Relaxed structures from a DFT study of interstitial C in InAl7N8 (Cm)

They can include metastable forms and reference structures, such as a clean host or a free molecule. Learned potentials proposed many of the starting structures, and made any amorphous part.

A periodic cell (Al28CIn4N32, charge +2), relaxed in r2SCAN:
65
Lattice="-5.0701 6.3149 5.4776 5.0701 6.3149 -5.4776 -5.1002 6.3149 -5.4806" pbc="T T T"
Al 0.016 11.027 -8.145
N -0.738 9.459 -7.431
Al -2.503 12.614 -7.304
N -0.595 12.62 -7.297
Al -2.617 15.808 -7.285
Al -2.624 9.42 -7.231
N 1.64 6.852 -5.751
N -2.867 6.315 -5.471
Al -0.732 6.337 -5.468
Al -5.116 9.491 -5.457
In 0.006 9.465 -5.477
N 2.116 9.54 -5.48
In -5.074 12.619 -5.492
N -2.969 12.627 -5.48
Al -5.083 15.739 -5.466
N -3.164 15.782 -5.473
N -3.194 9.469 -5.43
Al -0.041 12.627 -5.444
Al -2.548 11.037 -4.558
Al -2.528 14.226 -4.592
N -5.707 7.992 -4.466
Al -2.615 7.961 -4.455
N -5.757 10.939 -4.47
N -0.679 11.158 -4.471
N -5.762 14.304 -4.478
N -0.745 7.837 -4.433
Al 2.648 8.187 -4.381
N -5.63 17.211 -4.439
N -3.182 14.268 -2.794
N -3.169 4.719 -2.689
Al -0.015 4.748 -2.717
Al -5.09 7.902 -2.688
N -3.198 7.916 -2.672
Al -0.028 7.872 -2.723
N 1.903 7.883 -2.715
Al -5.117 11.033 -2.73
N -3.187 11.035 -2.72
Al -0.018 11.042 -2.741
Al -5.112 14.224 -2.742
N 1.912 4.696 -2.643
Al -2.518 12.668 -2.164
N -0.703 6.311 -1.963
N -5.805 9.473 -1.962
N -0.686 12.632 -1.958
Al -7.651 12.618 -1.913
N -5.736 12.629 -1.863
Al -2.481 3.168 -1.832
N -0.576 3.151 -1.816
Al -2.59 6.315 -1.815
Al -2.481 9.468 -1.81
N -0.571 9.471 -1.812
N -3.165 6.303 0.019
N -2.943 9.395 0.018
In -5.052 9.484 -0.011
In -10.127 12.609 -0.003
C -3.041 12.2 0.287
Al -2.528 4.784 0.941
Al -2.533 7.817 0.942
N -5.731 7.79 1.001
Al -7.659 10.98 0.999
N -5.771 11.134 1.027
Al -2.336 10.647 1.209
N -3.187 4.736 2.742
Al -5.077 7.902 2.736
N -3.178 7.879 2.753

A periodic cell (Al28CIn4N32, charge +4), relaxed in r2SCAN:
65
Lattice="-5.0701 6.3149 5.4776 5.0701 6.3149 -5.4776 -5.1002 6.3149 -5.4806" pbc="T T T"
Al 0.121 11.242 -8.078
N -0.733 9.474 -7.726
Al -2.573 15.786 -7.364
Al -2.824 9.471 -7.287
Al -2.533 12.662 -7.302
N -0.605 12.685 -7.265
N 1.945 6.305 -5.453
N 2.105 9.472 -5.493
N -3.001 12.659 -5.456
N -3.112 15.786 -5.477
Al -0.023 6.286 -5.431
Al -5.116 9.471 -5.425
N -3.153 9.471 -5.447
In 0.023 9.472 -5.44
N -0.671 7.778 -4.527
Al -2.554 7.884 -4.523
Al 2.54 7.889 -4.525
N -5.752 7.977 -4.46
N -5.751 10.964 -4.459
Al -2.553 11.057 -4.524
N -0.671 11.164 -4.527
Al -2.505 14.205 -4.523
N -5.759 14.585 -4.314
N -5.756 16.986 -4.316
C -5.832 15.787 -3.634
Al 0.002 7.875 -2.777
Al 0.003 11.066 -2.777
N -3.13 4.734 -2.698
Al -0.03 4.762 -2.705
N 1.895 4.765 -2.694
Al -5.077 7.938 -2.723
N -3.175 7.911 -2.721
N 1.9 7.882 -2.733
Al -5.076 11.004 -2.721
N -3.175 11.033 -2.721
N -3.129 14.208 -2.698
Al -4.949 14.017 -2.601
N -5.782 9.471 -1.977
N -0.696 6.356 -1.95
N -0.584 9.471 -1.892
N -0.695 12.586 -1.95
Al -2.451 3.157 -1.816
N -0.539 3.157 -1.796
Al -2.562 6.36 -1.82
Al -2.512 9.472 -1.844
Al -7.602 12.596 -1.826
N -5.673 12.574 -1.788
Al -2.561 12.583 -1.819
Al 0.152 9.472 -0.225
In 0.027 0.04 -0.032
Al -5.093 6.34 0.047
N -3.126 6.325 0.023
In 0.025 6.273 -0.032
In -5.109 9.473 -0.027
N -2.971 9.472 0.005
N -8.072 12.599 0.019
Al -2.529 4.742 0.951
N -5.709 7.785 1.031
Al -2.718 7.893 0.959
Al -7.575 11.054 0.955
Al -2.723 11.05 0.959
N -5.709 11.156 1.03
N -3.169 4.746 2.744
Al -5.099 7.866 2.774
N -3.175 7.862 2.783

A periodic cell (Al28CIn4N32, atomic moments summing to 1.2 μB), relaxed in r2SCAN:
65
Lattice="-5.0701 6.3149 5.4776 5.0701 6.3149 -5.4776 -5.1002 6.3149 -5.4806" pbc="T T T"
Al 0.019 10.999 -8.159
N -0.703 9.433 -7.423
Al -2.596 9.436 -7.293
Al -2.496 12.608 -7.329
N -0.585 12.603 -7.308
Al -2.591 15.785 -7.294
In 0.045 9.398 -5.471
N -3.204 9.476 -5.486
N 2.16 9.514 -5.484
In -5.041 12.606 -5.502
N -2.935 12.61 -5.494
Al -0.013 12.612 -5.457
Al -5.06 15.731 -5.457
N -3.14 15.756 -5.466
Al -0.504 6.388 -5.412
N 1.294 6.835 -5.265
Al -2.514 11.01 -4.581
Al -2.502 14.198 -4.565
Al -2.686 7.937 -4.49
N -5.701 8.013 -4.456
Al 2.584 8.009 -4.458
N -5.731 10.941 -4.474
N -0.639 11.131 -4.502
N -5.716 14.28 -4.474
N -0.87 7.893 -4.379
N -5.604 17.176 -4.437
N -3.158 10.992 -2.78
Al 0.033 11.018 -2.768
N -3.144 14.195 -2.752
N -3.161 4.696 -2.689
Al 0.001 4.744 -2.746
N 1.932 4.711 -2.724
Al -5.097 7.897 -2.694
N -3.216 7.893 -2.669
Al -0.024 7.872 -2.732
N 1.916 7.884 -2.687
Al -5.089 11.027 -2.73
Al -5.078 14.186 -2.722
N -0.581 12.611 -2.052
N -0.69 6.299 -1.966
N -5.782 9.47 -1.955
Al -2.449 12.578 -2.04
Al -7.634 12.609 -1.871
Al -2.468 3.133 -1.836
N -0.558 3.138 -1.841
Al -2.583 6.299 -1.825
Al -2.477 9.45 -1.829
N -0.558 9.467 -1.806
N -5.727 12.608 -1.847
C -2.731 12.405 -0.092
Al -0.023 3.167 0.013
N -3.132 6.294 0.02
N -2.919 9.393 0.006
In -5.025 9.513 -0.012
N -8.025 12.622 0.001
In -0.058 12.599 -0.026
Al -2.499 4.751 0.941
Al -2.492 7.835 0.942
N -5.699 7.79 0.972
Al -2.362 10.844 1.028
Al -7.672 11.006 0.971
N -5.801 11.135 1.026
N -3.145 4.718 2.74
Al -5.033 7.887 2.706
N -3.139 7.872 2.738

A periodic cell (Al28CIn4N32, charge -2), relaxed in r2SCAN:
65
Lattice="-5.0701 6.3149 5.4776 5.0701 6.3149 -5.4776 -5.1002 6.3149 -5.4806" pbc="T T T"
Al -0.005 10.991 -8.158
N -0.714 9.43 -7.409
Al -2.604 9.452 -7.296
Al -2.495 12.615 -7.331
N -0.59 12.599 -7.301
Al -2.592 15.791 -7.278
In 0.122 9.245 -5.468
N -3.241 9.509 -5.509
N 2.244 9.547 -5.483
In -5.023 12.63 -5.51
N -2.919 12.605 -5.483
Al -0.012 12.587 -5.454
Al -5.083 15.736 -5.458
N -3.16 15.753 -5.454
Al -0.525 6.42 -5.373
N 1.111 7.017 -5.109
Al -2.489 10.992 -4.578
Al -2.504 14.196 -4.554
Al -2.824 7.943 -4.488
Al 2.6 7.929 -4.496
N -5.725 10.991 -4.461
N -0.605 11.073 -4.536
N -5.723 14.28 -4.465
N -5.62 8.092 -4.408
N -5.626 17.168 -4.433
N -1.041 7.928 -4.335
Al -0.008 4.75 -2.766
Al 0.023 7.825 -2.826
N -3.155 10.985 -2.786
Al 0.02 10.999 -2.78
N -3.161 14.204 -2.758
N -3.182 4.704 -2.677
N 1.914 4.719 -2.719
Al -5.115 7.918 -2.655
Al -5.085 11.044 -2.717
Al -5.092 14.178 -2.702
N -3.251 7.895 -2.617
N 1.966 7.9 -2.638
N -0.6 12.593 -2.089
N -0.688 6.295 -1.968
N -0.564 3.138 -1.859
N -5.784 9.501 -1.923
Al -2.499 12.586 -1.932
Al -2.47 3.133 -1.832
Al -2.585 6.308 -1.819
Al -2.466 9.447 -1.829
N -0.547 9.442 -1.815
Al -7.676 12.608 -1.848
N -5.773 12.603 -1.842
Al -0.051 3.209 0.014
N -3.13 6.306 0.032
N -2.914 9.41 0.016
In -5.016 9.541 0.01
N -8.129 12.619 0
C -2.736 12.558 -0.037
In -0.229 12.639 -0.017
Al -2.497 7.856 0.95
Al -2.492 4.761 0.954
N -5.696 7.788 0.96
Al -7.734 11.024 0.968
Al -2.417 10.968 0.975
N -5.867 11.13 1.03
N -3.156 4.715 2.745
Al -5.049 7.873 2.705
N -3.153 7.878 2.741

A periodic cell (Al28CIn4N32, charge -1, atomic moments summing to 0.6 μB), relaxed in r2SCAN:
65
Lattice="-5.0701 6.3149 5.4776 5.0701 6.3149 -5.4776 -5.1002 6.3149 -5.4806" pbc="T T T"
Al -0.001 10.998 -8.157
N -0.71 9.432 -7.406
Al -2.604 9.448 -7.3
Al -2.505 12.617 -7.331
N -0.594 12.607 -7.301
Al -2.602 15.782 -7.289
N -3.011 6.31 -5.476
In 4.908 6.33 -5.478
In 0.076 9.347 -5.451
N -3.213 9.5 -5.499
N 2.189 9.516 -5.475
In -5.041 12.626 -5.499
N -2.937 12.612 -5.488
Al -0.021 12.609 -5.452
Al -5.08 15.743 -5.45
N -3.157 15.756 -5.457
Al -0.533 6.405 -5.413
N 1.193 6.926 -5.219
Al -2.511 11.011 -4.577
Al -2.513 14.196 -4.55
Al -2.756 7.944 -4.486
Al 2.607 7.929 -4.489
N -5.738 10.974 -4.47
N -0.633 11.116 -4.508
N -5.731 14.289 -4.468
N -0.949 7.907 -4.358
N -5.633 8.089 -4.412
N -5.629 17.18 -4.434
Al -0.02 7.866 -2.754
N -3.172 10.983 -2.787
Al 0.017 11.02 -2.762
N -3.178 4.699 -2.68
Al -0.011 4.748 -2.75
N 1.918 4.721 -2.728
Al -5.101 7.919 -2.663
N 1.924 7.888 -2.672
Al -5.102 11.035 -2.726
Al -5.094 14.185 -2.714
N -3.162 14.19 -2.745
N -3.228 7.895 -2.637
N -0.611 12.606 -2.054
N -0.695 6.3 -1.962
Al -2.498 12.559 -1.964
N -5.793 9.491 -1.928
Al -7.67 12.61 -1.862
N -5.766 12.609 -1.856
Al -2.48 3.129 -1.826
N -0.569 3.142 -1.841
Al -2.59 6.302 -1.816
Al -2.484 9.454 -1.821
N -0.564 9.465 -1.803
Al -0.026 3.201 0.019
N -3.141 6.299 0.03
N -2.93 9.405 0.016
In -5.031 9.531 0.01
C -2.715 12.53 -0.035
Al -2.503 4.749 0.948
Al -2.507 7.849 0.95
N -5.709 7.793 0.974
Al -2.401 10.923 0.985
Al -7.71 11.02 0.972
N -5.838 11.145 1.033
N -3.161 4.716 2.744
Al -5.055 7.882 2.714
N -3.159 7.878 2.742

A periodic cell (Al28CIn4N32, charge +1, atomic moments summing to 0.6 μB), relaxed in r2SCAN:
65
Lattice="-5.0701 6.3149 5.4776 5.0701 6.3149 -5.4776 -5.1002 6.3149 -5.4806" pbc="T T T"
Al 0.019 11.021 -8.145
N -0.732 9.457 -7.427
Al -2.62 9.431 -7.264
Al -2.505 12.624 -7.298
N -0.589 12.626 -7.298
Al -2.623 15.819 -7.268
In -5.094 6.309 -5.465
In 0.021 9.431 -5.47
Al -5.084 9.502 -5.465
N -3.167 9.472 -5.454
N 2.132 9.473 -5.454
In -5.075 12.627 -5.487
N -2.967 12.626 -5.473
Al -5.082 15.749 -5.464
N -3.164 15.782 -5.457
Al -0.038 12.623 -5.443
C 2.282 6.297 -5.025
Al -2.534 11.031 -4.569
Al -2.533 14.222 -4.572
Al -2.606 7.929 -4.483
N -5.767 10.937 -4.493
N -0.664 11.146 -4.478
N -5.768 14.314 -4.493
N -0.738 7.801 -4.448
N -5.609 8.046 -4.435
N -5.61 17.202 -4.432
Al 2.723 8.122 -4.335
Al -5.136 11.031 -2.753
N -3.202 11.006 -2.766
Al -5.135 14.219 -2.753
N -3.201 14.251 -2.777
N -3.165 4.713 -2.668
N 1.907 4.715 -2.66
Al -0.02 4.75 -2.732
Al -5.052 7.915 -2.669
N -3.167 7.91 -2.666
Al -0.023 7.872 -2.731
N 1.905 7.903 -2.663
Al -0.035 11.045 -2.734
Al -2.61 12.631 -2.084
N -0.694 6.31 -1.961
N -5.805 9.477 -1.951
Al -7.679 12.626 -1.903
N -5.813 12.624 -1.94
N -0.744 12.626 -1.95
Al -2.487 3.146 -1.815
N -0.58 3.152 -1.817
Al -2.576 6.311 -1.809
Al -2.487 9.475 -1.813
N -0.58 9.47 -1.815
N -3.686 12.686 -0.415
Al -5.608 12.631 -0.056
N -3.161 6.309 0.024
In -5.052 9.503 0.005
N -2.942 9.458 0.023
N -7.992 12.626 -0.003
Al -2.539 4.761 0.942
Al -2.54 7.857 0.942
N -5.733 7.788 0.998
Al -7.67 11.009 0.993
N -5.798 11.141 1.025
Al -2.348 10.804 1.145
N -3.207 4.736 2.746
Al -5.105 7.891 2.743
N -3.207 7.887 2.746

A periodic cell (Al28CIn4N32, charge +3, atomic moments summing to 0.6 μB), relaxed in r2SCAN:
65
Lattice="-5.0701 6.3149 5.4776 5.0701 6.3149 -5.4776 -5.1002 6.3149 -5.4806" pbc="T T T"
Al 0.106 11.193 -8.105
N -0.753 9.471 -7.672
Al -2.577 15.786 -7.356
Al -2.754 9.471 -7.306
Al -2.526 12.653 -7.304
N -0.592 12.666 -7.275
N 1.944 6.302 -5.452
N -3.151 9.471 -5.456
In 0.018 9.471 -5.471
N 2.11 9.471 -5.487
In -5.078 12.614 -5.497
N -2.994 12.658 -5.46
N -3.111 15.787 -5.47
Al -0.015 6.29 -5.432
Al -5.107 9.472 -5.434
N -0.665 7.784 -4.522
Al -2.55 7.888 -4.532
Al 2.546 7.885 -4.527
N -5.745 7.976 -4.466
N -5.745 10.967 -4.465
Al -2.55 11.055 -4.532
N -0.665 11.159 -4.522
Al -2.502 14.204 -4.52
N -5.774 14.541 -4.337
N -5.774 17.031 -4.337
C -6.062 15.786 -3.635
Al 0.004 7.88 -2.77
Al 0.004 11.063 -2.77
N -3.132 4.731 -2.699
Al -0.02 4.764 -2.7
N 1.891 4.772 -2.695
Al -5.075 7.931 -2.725
N -3.171 7.91 -2.726
N 1.906 7.881 -2.73
Al -5.075 11.012 -2.725
N -3.171 11.033 -2.726
N -3.132 14.213 -2.699
Al -4.964 14.065 -2.628
N -5.782 9.471 -1.978
N -0.697 6.357 -1.945
N -0.573 9.472 -1.866
N -0.697 12.586 -1.945
Al -2.451 3.157 -1.815
N -0.547 3.157 -1.801
Al -2.567 6.355 -1.818
Al -2.507 9.472 -1.844
Al -7.596 12.604 -1.827
N -5.662 12.591 -1.797
Al -2.567 12.588 -1.818
Al 0.137 9.471 -0.164
Al -5.085 6.338 0.045
N -3.126 6.326 0.026
In -5.102 9.471 -0.022
N -2.983 9.472 -0.015
In -10.149 12.644 -0.019
N -8.064 12.6 0.018
Al -2.524 4.742 0.951
N -5.709 7.783 1.033
Al -2.659 7.907 0.962
Al -2.66 11.036 0.962
Al -7.572 11.054 0.958
N -5.709 11.16 1.032
N -3.164 4.747 2.748
Al -5.09 7.864 2.778
N -3.179 7.856 2.782

A periodic cell (Al56CIn8N64, charge +2), relaxed in r2SCAN:
129
Lattice="-10.1702 -6.3149 -0.003 10.1702 -6.3149 0.003 0.0301 -6.3149 10.9582" pbc="T T T"
N -2.947 -9.566 0.019
In -5.065 -9.473 0
Al 0.018 -9.501 0.017
N 1.932 -9.462 0.018
N -7.922 -6.315 -0.002
Al -5.84 -6.292 0.005
In 0 -6.337 0.013
N 2.102 -6.318 0.012
Al 5.059 -6.315 0.037
N 7.014 -6.323 0.02
Al -0.003 -3.154 0.017
N 1.924 -3.175 0.023
C -3.055 -6.739 0.288
Al -2.519 -11.135 0.962
N -0.627 -10.962 1.014
Al 2.486 -10.972 1.016
Al -7.666 -7.972 1.003
Al 2.555 -7.884 0.966
N -5.775 -7.808 1.032
N 4.429 -7.778 1.017
Al 7.648 -7.837 0.962
N -5.813 -4.791 1.047
Al 2.556 -4.752 0.961
N 4.432 -4.846 1.015
N -0.638 -4.623 1.017
N -0.632 -1.689 1.013
N -0.569 -8.057 1.05
Al -2.444 -4.423 1.107
Al -2.366 -8.298 1.21
N -3.166 -11.08 2.767
Al 5.056 -11.069 2.768
Al -0.019 -11.044 2.781
N 1.886 -11.032 2.798
N -8.279 -7.92 2.783
Al -5.103 -7.884 2.77
N -3.179 -7.924 2.833
Al 0.047 -7.921 2.805
N 1.937 -7.917 2.781
Al 5.075 -7.877 2.76
N 7 -7.882 2.765
Al 10.152 -7.917 2.778
N -3.186 -4.752 2.768
Al 5.077 -4.758 2.759
Al 0.018 -4.726 2.778
N 1.917 -4.723 2.768
N -0.722 -9.476 3.532
N -5.795 -6.32 3.521
N 4.387 -6.316 3.526
N -0.724 -3.171 3.522
Al -2.495 -12.642 3.666
N -0.58 -12.639 3.676
Al 2.482 -12.635 3.67
Al -7.576 -9.481 3.665
N -5.659 -9.478 3.664
Al -2.605 -9.516 3.725
Al 2.605 -9.474 3.676
N 4.521 -9.475 3.674
Al 7.562 -9.459 3.696
Al -2.478 -6.326 3.667
N -0.564 -6.322 3.663
Al 2.505 -6.315 3.665
N -2.958 -12.632 5.493
Al -0.008 -12.633 5.523
N 1.939 -12.631 5.514
In 5.1 -12.63 5.484
In -10.152 -9.472 5.477
N -8.046 -9.466 5.485
Al -5.113 -9.469 5.517
N -3.161 -9.465 5.52
In 0.03 -9.475 5.488
N 2.133 -9.48 5.493
Al 5.063 -9.476 5.525
N 7.015 -9.478 5.517
N -2.96 -6.309 5.481
Al -0.011 -6.315 5.522
N 1.938 -6.317 5.508
In 5.097 -6.313 5.481
Al -2.53 -14.229 6.406
Al 2.562 -14.207 6.439
Al 2.567 -11.056 6.441
Al 7.64 -11.057 6.441
Al -7.621 -11.044 6.418
Al -2.522 -11.024 6.385
Al -2.532 -7.881 6.432
Al 2.558 -7.901 6.423
N -0.656 -14.097 6.504
N -0.65 -11.167 6.5
N -5.747 -10.937 6.482
N 4.442 -10.94 6.504
N -5.732 -8.004 6.497
N 4.435 -8.006 6.494
N -0.656 -7.783 6.488
N -0.656 -4.848 6.49
N -3.175 -14.223 8.241
Al 0.024 -14.202 8.232
N 1.925 -14.188 8.249
Al 5.091 -14.217 8.238
Al 0.03 -11.054 8.231
N 1.928 -11.07 8.25
Al 10.161 -11.06 8.227
N -8.273 -11.048 8.224
Al -5.103 -11.02 8.214
N -3.175 -10.987 8.175
Al 5.094 -11.035 8.243
N -3.161 -7.895 8.239
Al -0.009 -7.883 8.223
N 1.899 -7.897 8.228
Al 5.066 -7.912 8.232
N 7.013 -11.028 8.251
Al -2.508 -12.586 8.799
Al -7.635 -12.629 9.023
N -0.686 -12.625 9.008
N -5.772 -9.471 9.004
N 4.4 -9.468 9.015
N -0.671 -6.314 9.014
Al -2.465 -15.798 9.138
N -0.556 -15.781 9.149
Al 2.509 -15.781 9.125
N -5.718 -12.623 9.09
Al 2.611 -12.63 9.139
Al 7.596 -12.624 9.133
N -0.561 -9.475 9.143
Al 2.51 -9.478 9.129
Al -2.474 -9.442 9.114
N 4.529 -12.627 9.152
N -3.405 -12.089 10.687
In -10.077 -12.642 10.947
In 5.118 -15.781 10.958
N -2.934 -9.386 10.956

A periodic cell (Al56CIn8N64, charge +4), relaxed in r2SCAN:
129
Lattice="-10.1702 -6.3149 -0.003 10.1702 -6.3149 0.003 0.0301 -6.3149 10.9582" pbc="T T T"
N -2.938 -9.472 0.01
Al -0.02 -9.472 0.032
N 1.926 -9.472 0.032
N -8.075 -6.34 0.019
Al -5.113 -6.328 0.02
N -3.132 -6.316 0.023
N 2.095 -6.29 0.022
Al 5.057 -6.301 0.023
N 7.038 -6.313 0.026
N -2.997 -3.157 0.001
N 1.971 -3.158 0.009
Al 7.433 -7.887 0.946
Al -2.736 -4.742 0.944
Al -2.541 -11.041 0.968
N -0.652 -10.963 1.032
Al 2.552 -11.05 0.966
N -0.652 -7.981 1.033
Al -7.571 -7.891 0.952
Al -2.541 -7.903 0.968
Al 2.552 -7.894 0.966
N -5.718 -7.787 1.011
N 4.437 -7.768 1.008
N -5.733 -4.862 1.005
N 4.451 -4.842 1.015
Al 2.599 -4.739 0.955
N -0.673 -4.351 1.168
N -0.672 -1.966 1.168
C -0.75 -3.157 1.852
Al -5.076 -11.063 2.759
N -3.169 -11.065 2.762
Al 5.046 -11.087 2.762
Al 0.017 -10.998 2.773
N 1.926 -11.033 2.77
N -8.222 -7.898 2.766
Al -5.076 -7.881 2.759
N -3.169 -7.88 2.762
Al 0.017 -7.948 2.774
N 1.926 -7.912 2.77
Al 5.046 -7.858 2.762
N 6.981 -7.866 2.766
N -3.189 -4.764 2.763
N 1.949 -4.732 2.77
Al 0.137 -14.018 2.877
Al 0.136 -4.927 2.877
N -0.718 -3.158 3.228
N -0.707 -9.473 3.528
N -5.773 -6.325 3.529
N 4.397 -6.305 3.531
Al -2.517 -12.603 3.667
N -0.584 -12.578 3.692
Al 2.541 -12.6 3.68
Al -7.531 -9.472 3.66
N -5.644 -9.472 3.662
Al -2.596 -9.472 3.662
Al 2.612 -9.472 3.664
N 4.55 -9.472 3.666
Al 7.344 -9.472 3.667
N -0.584 -6.367 3.692
Al -2.517 -6.342 3.667
Al 2.541 -6.345 3.68
In -5.063 -12.619 5.49
N -2.955 -12.626 5.484
Al 0.004 -12.597 5.54
N 1.941 -12.626 5.504
N -8.07 -9.472 5.459
Al -5.083 -9.472 5.517
N -3.142 -9.472 5.503
In 0.035 -9.473 5.477
N 2.148 -9.473 5.484
Al 5.056 -9.472 5.539
N 7.047 -9.472 5.508
In -5.062 -6.325 5.49
N -2.954 -6.319 5.484
Al 0.004 -6.348 5.541
N 1.941 -6.319 5.504
In 0.027 -15.786 5.553
Al -2.542 -14.19 6.436
Al 2.563 -14.197 6.436
Al -7.608 -11.063 6.433
Al 7.628 -11.069 6.438
Al -2.533 -11.044 6.431
Al 2.576 -11.047 6.433
Al -2.532 -7.9 6.431
Al 2.576 -7.897 6.433
N -0.655 -14.085 6.471
N -0.653 -11.153 6.489
N -5.744 -10.93 6.485
N 4.45 -10.944 6.499
N -5.744 -8.014 6.485
N 4.45 -8 6.499
N -0.653 -7.792 6.489
N -0.655 -4.858 6.47
N -3.15 -14.223 8.242
Al 0.004 -14.192 8.233
N 1.907 -14.182 8.242
Al 5.078 -14.228 8.227
N -8.264 -11.078 8.239
Al 0.022 -11.071 8.196
N 1.926 -11.062 8.242
Al 10.174 -11.068 8.236
Al -5.093 -11.032 8.224
N -3.176 -11.033 8.239
Al 5.106 -11.038 8.235
N 7.021 -11.037 8.245
N -3.176 -7.912 8.239
Al 0.023 -7.875 8.197
N 1.927 -7.883 8.243
Al 5.105 -7.906 8.235
N -0.7 -12.603 9.006
N -5.801 -9.472 8.979
N 4.429 -9.472 9
N -0.7 -6.342 9.006
Al -2.477 -15.787 9.13
N -0.553 -15.787 9.142
Al 2.487 -15.787 9.121
Al -7.557 -12.638 9.116
N -5.644 -12.63 9.147
Al -2.6 -12.621 9.112
Al 2.613 -12.622 9.119
N 4.526 -12.629 9.149
Al 7.571 -12.638 9.115
Al -2.516 -9.473 9.107
N -0.577 -9.473 9.089
Al 2.568 -9.473 9.085
Al 0.167 -9.473 10.746
In 0.049 -18.887 10.912
In -5.017 -15.787 10.946
In 5.053 -15.787 10.923
In 0.048 -12.687 10.912

A periodic cell (Al56CIn8N64, atomic moments summing to 1.2 μB), relaxed in r2SCAN:
129
Lattice="-10.1702 -6.3149 -0.003 10.1702 -6.3149 0.003 0.0301 -6.3149 10.9582" pbc="T T T"
N -2.954 -9.544 0.006
Al -0.007 -9.493 0.014
N 1.904 -9.451 0.003
In -5.064 -9.43 0.012
N -8.019 -6.3 0.008
N 2.073 -6.306 0.011
Al 5.051 -6.307 0.042
N 7.006 -6.315 0.028
In -5.072 -3.179 0.027
Al -0.029 -3.15 0.029
N 1.911 -3.156 0.022
N -2.956 -3.081 0.002
Al -5.587 -6.214 0.075
N -3.793 -5.77 0.213
Al 2.536 -4.738 0.95
Al -2.531 -11.093 0.959
N -0.644 -10.956 1.014
Al 2.415 -10.982 1.007
Al -2.404 -8.088 1.037
N -0.553 -8.067 1.05
Al -7.678 -7.918 0.979
Al 2.529 -7.878 0.952
Al 7.638 -7.858 0.964
N -5.815 -7.787 1.038
N 4.412 -7.77 1.013
N 4.419 -4.829 1.009
Al -2.534 -4.587 1.031
N -0.654 -4.593 1.033
N -0.649 -1.68 1.019
N -5.947 -4.712 1.116
Al -5.098 -7.865 2.749
N -3.176 -11.073 2.764
Al -0.044 -11.033 2.78
N 1.847 -11.023 2.818
Al 5.047 -11.046 2.771
N -8.287 -7.908 2.782
N -3.175 -7.892 2.766
Al 0.03 -7.921 2.788
N 1.931 -7.908 2.783
Al 5.064 -7.865 2.757
N 6.987 -7.868 2.768
Al 10.146 -7.908 2.773
N -3.192 -4.726 2.804
Al 0.001 -4.714 2.767
N 1.913 -4.712 2.768
Al 5.074 -4.748 2.751
N -0.728 -9.466 3.538
N -5.798 -6.309 3.526
N 4.378 -6.301 3.528
N -0.717 -3.158 3.528
Al -2.494 -6.311 3.646
Al -2.502 -12.631 3.66
N -0.588 -12.634 3.674
Al 2.479 -12.623 3.661
Al -7.573 -9.467 3.654
N -5.653 -9.467 3.663
Al -2.61 -9.481 3.673
Al 2.597 -9.469 3.671
Al 7.566 -9.456 3.675
N 4.511 -9.45 3.692
N -0.57 -6.315 3.661
Al 2.494 -6.306 3.662
In -5.065 -12.628 5.48
N -2.953 -12.632 5.487
Al -0.005 -12.632 5.517
N 1.947 -12.629 5.513
N -8.027 -9.474 5.483
Al -5.098 -9.472 5.518
N -3.15 -9.473 5.509
In 0.027 -9.47 5.478
N 2.134 -9.468 5.496
Al 5.074 -9.465 5.529
N 7.023 -9.477 5.508
In -5.064 -6.313 5.477
N -2.953 -6.319 5.48
Al -0.012 -6.315 5.515
N 1.942 -6.312 5.512
In 0.034 -3.168 5.47
Al -2.514 -14.228 6.401
Al 2.578 -14.21 6.43
Al 7.64 -11.055 6.435
Al -7.603 -11.048 6.434
Al -2.516 -11.044 6.415
Al 2.575 -11.046 6.435
Al -2.528 -7.892 6.434
Al 2.561 -7.893 6.439
N -0.636 -14.109 6.479
N -0.638 -11.159 6.483
N -5.725 -10.936 6.502
N 4.449 -10.936 6.502
N -5.719 -8.006 6.498
N 4.435 -8 6.504
N -0.651 -7.781 6.489
N -0.653 -4.85 6.486
N -3.161 -14.25 8.191
Al 0.059 -14.218 8.206
N 1.958 -14.206 8.234
Al 5.09 -14.229 8.249
N -8.269 -11.058 8.231
Al -5.071 -11.05 8.249
Al 0.052 -11.051 8.211
N 1.953 -11.054 8.239
Al 10.163 -11.068 8.228
N -3.145 -11.045 8.223
Al 5.089 -11.032 8.248
N 7.006 -11.042 8.243
N -3.163 -7.914 8.239
Al -0.008 -7.882 8.229
N 1.9 -7.885 8.238
Al 5.086 -7.899 8.246
Al -2.441 -12.666 8.928
N -0.575 -12.638 8.924
N -5.759 -9.485 9.018
N 4.403 -9.463 9.018
N -0.695 -6.316 9
Al -2.477 -15.794 9.126
N -0.559 -15.787 9.132
Al 2.521 -15.795 9.132
Al -7.618 -12.629 9.087
N -5.721 -12.63 9.117
Al 2.591 -12.629 9.145
Al 7.581 -12.634 9.137
Al -2.475 -9.473 9.132
N -0.555 -9.479 9.137
Al 2.513 -9.465 9.136
N 4.519 -12.629 9.153
C -2.729 -12.847 10.869
In 0.046 -6.324 10.944
In -0.053 -12.635 10.953
